Relaxed structures: Imma BaPbO3(001) on Pm-3m SrZrO3(110)

1 cell of BaPbO3(001) on 2 of SrZrO3(110), with [100] along [1-10]; the film is strained by −2.7% and −2.9% in the plane and +2.2% along its normal. The learned potential PET-MAD placed the film on the substrate, for up to three pairs of terminations. DFT then relaxed up to 6 Å on each side of the interface, with the rest of the substrate held and the rest of the film rigid, and the same atoms of each slab alone.

The interface (16 Ba, 90 O, 16 Pb, 14 Sr and 14 Zr atoms), relaxed in r2SCAN+rVV10:
150
Lattice="0 5.8546 0 -8.2797 0 0 0 0 57.6" pbc="T T F"
O -6.205 4.827 6.591
O -2.065 4.827 6.591
O -8.277 2.68 7.3
O -4.138 2.68 7.3
Sr -8.278 0.119 7.448
Sr -4.138 0.119 7.448
Zr -6.208 3.133 7.503
Zr -2.068 3.133 7.503
O -6.208 1.164 8.662
O -2.068 1.164 8.662
O -6.211 4.005 9.263
O -2.071 4.005 9.263
Zr -6.209 0.033 10.34
Zr -2.07 0.033 10.34
O -4.139 5.761 10.381
O 0.001 5.761 10.381
Sr -4.14 3.079 10.546
Sr 0 3.079 10.546
O -6.21 1.464 11.856
O -2.07 1.464 11.856
O -6.21 4.391 11.856
O -2.07 4.391 11.856
Sr -4.14 0 13.32
Sr 0 0 13.32
Zr -6.21 2.927 13.32
O -4.14 2.927 13.32
Zr -2.07 2.927 13.32
O 0 2.927 13.32
O -6.21 1.464 14.784
O -2.07 1.464 14.784
O -6.21 4.391 14.784
O -2.07 4.391 14.784
Zr -6.21 0 16.247
O -4.14 0 16.247
Zr -2.07 0 16.247
O 0 0 16.247
Sr -4.14 2.927 16.247
Sr 0 2.927 16.247
O -6.21 1.464 17.711
O -2.07 1.464 17.711
O -6.21 4.391 17.711
O -2.07 4.391 17.711
Sr -4.14 0 19.175
Sr 0 0 19.175
Zr -6.21 2.927 19.175
O -4.14 2.927 19.175
Zr -2.07 2.927 19.175
O 0 2.927 19.175
O -6.21 1.464 20.638
O -2.07 1.464 20.638
O -6.21 4.391 20.638
O -2.07 4.391 20.638
O -4.14 0.034 21.83
Sr -4.139 2.921 22.04
Sr -8.279 3.042 22.008
Zr -6.168 0 22.109
Zr -2.111 0 22.109
O 0 5.801 22.289
O -5.923 4.263 23.447
O -2.357 4.264 23.448
O -5.939 1.323 23.683
O -2.341 1.324 23.682
O 0 2.85 24.523
Sr -4.139 5.75 24.922
Sr 0 0.114 25.034
Zr -6.216 2.925 24.989
Zr -2.063 2.925 24.989
O -4.14 2.995 25.33
O -6.55 4.484 26.347
O -1.729 4.484 26.347
O -6.536 1.563 26.533
O -1.745 1.563 26.533
O -4.14 5.853 27.437
Pb -6.213 0.012 27.979
Pb -2.067 0.012 27.979
Ba -4.14 2.908 28.005
Ba 0 2.982 28.035
O -0.001 5.848 28.463
O -5.9 4.366 29.507
O -2.381 4.364 29.505
O -5.882 1.442 29.575
O -2.398 1.439 29.578
O -0.001 2.93 30.671
Ba -0.001 0.007 31.11
Pb -6.205 2.927 31.106
Pb -2.076 2.928 31.106
Ba -4.141 5.843 31.105
O -4.14 2.955 31.571
O -6.521 1.457 32.654
O -1.757 1.469 32.664
O -6.527 4.386 32.664
O -1.755 4.397 32.657
O -4.141 5.846 33.755
Pb -6.21 0.002 34.223
Pb -2.07 0.001 34.222
Ba -4.138 2.929 34.229
Ba 0 2.929 34.215
O 0 0.004 34.686
O -5.895 1.47 35.78
O -2.387 1.459 35.787
O -5.897 4.396 35.787
O -2.381 4.384 35.777
O -0.001 2.919 36.878
Ba -4.139 0.002 37.338
Pb -6.21 2.929 37.345
Pb -2.07 2.93 37.346
Ba -8.278 0.002 37.352
O -4.14 2.931 37.809
O -6.521 1.457 38.9
O -1.757 1.469 38.91
O -6.527 4.386 38.91
O -1.755 4.397 38.903
O -4.141 5.846 40.001
Pb -6.21 0.002 40.469
Pb -2.07 0.001 40.468
Ba -4.138 2.929 40.475
Ba 0 2.929 40.461
O 0 0.004 40.932
O -5.895 1.47 42.026
O -2.387 1.459 42.033
O -5.897 4.396 42.033
O -2.381 4.384 42.023
O -0.001 2.919 43.124
Ba -8.278 0.002 43.598
Ba -4.139 0.002 43.583
Pb -6.21 2.929 43.591
Pb -2.07 2.93 43.592
O -4.14 2.931 44.055
O -6.521 1.457 45.146
O -1.755 4.397 45.149
O -1.757 1.469 45.156
O -6.527 4.386 45.156
O -4.14 0.083 46.261
Pb -2.071 0 46.719
Ba -4.143 2.87 46.658
Pb -6.21 5.854 46.719
Ba -0.002 2.925 46.755
O -0.001 5.849 47.216
O -5.92 4.222 48.063
O -2.363 4.219 48.059
O -5.924 1.354 48.461
O -2.356 1.352 48.462
O -0.001 2.595 49.654
Pb -6.143 2.998 49.812
Pb -2.137 2.997 49.811
Ba -8.278 5.795 49.873
Ba -4.14 5.766 50.024
O -4.14 2.496 50.469
O -6.291 4.662 50.979
O -1.989 4.663 50.973

The strained slab of Imma BaPbO3(001) alone (16 Ba, 48 O and 16 Pb atoms), relaxed in r2SCAN+rVV10:
80
Lattice="0 5.8546 0 -8.2797 0 0 0 0 38.4" pbc="T T F"
O -6.303 1.722 7.13
O -1.979 1.722 7.133
O -4.141 5.468 7.69
Ba -4.141 2.843 8.043
Pb -6.155 0.075 8.306
Pb -2.127 0.075 8.308
Ba 0 2.867 8.255
O -0.001 5.52 8.502
O -5.918 4.285 9.663
O -2.364 4.282 9.66
O -5.945 1.306 10.051
O -2.336 1.302 10.056
O -0.001 2.936 10.928
Ba -0.001 0.006 11.357
Pb -6.207 2.935 11.389
Pb -2.075 2.935 11.389
Ba -4.143 5.803 11.434
O -4.141 3.015 11.856
O -6.522 1.464 12.948
O -1.758 1.475 12.958
O -6.528 4.393 12.958
O -1.756 4.404 12.951
O -4.141 5.853 14.049
Pb -6.211 0.009 14.517
Pb -2.071 0.008 14.516
Ba -4.139 2.936 14.523
Ba 0 2.936 14.508
O -0.001 0.011 14.98
O -5.896 1.477 16.074
O -2.388 1.466 16.081
O -5.898 4.403 16.081
O -2.382 4.391 16.071
O -0.001 2.926 17.172
Ba -4.14 0.009 17.631
Ba 0.001 0.009 17.646
Pb -6.21 2.936 17.639
Pb -2.071 2.937 17.64
O -4.141 2.938 18.103
O -6.522 1.464 19.194
O -1.758 1.475 19.204
O -6.528 4.393 19.204
O -1.756 4.404 19.197
O -4.141 5.853 20.295
Pb -6.211 0.009 20.763
Pb -2.071 0.008 20.762
Ba -4.139 2.936 20.769
Ba 0 2.936 20.754
O -0.001 0.011 21.226
O -5.896 1.477 22.32
O -2.388 1.466 22.327
O -5.898 4.403 22.327
O -2.382 4.391 22.317
O -0.001 2.926 23.418
Ba -4.14 0.009 23.877
Ba 0.001 0.009 23.892
Pb -6.21 2.936 23.885
Pb -2.071 2.937 23.886
O -4.141 2.938 24.348
O -6.522 1.464 25.44
O -1.758 1.475 25.45
O -6.528 4.393 25.45
O -1.756 4.404 25.443
O -4.141 0.09 26.555
Pb -6.21 0.006 27.013
Pb -2.072 0.007 27.012
Ba -4.144 2.877 26.952
Ba -0.002 2.932 27.049
O -0.001 0.001 27.51
O -5.92 4.229 28.357
O -2.363 4.226 28.353
O -5.925 1.361 28.755
O -2.356 1.359 28.755
O -0.002 2.602 29.948
Pb -6.143 3.005 30.106
Pb -2.137 3.004 30.105
Ba -8.279 5.802 30.166
Ba -4.141 5.773 30.318
O -4.141 2.503 30.762
O -6.292 4.669 31.272
O -1.99 4.67 31.267
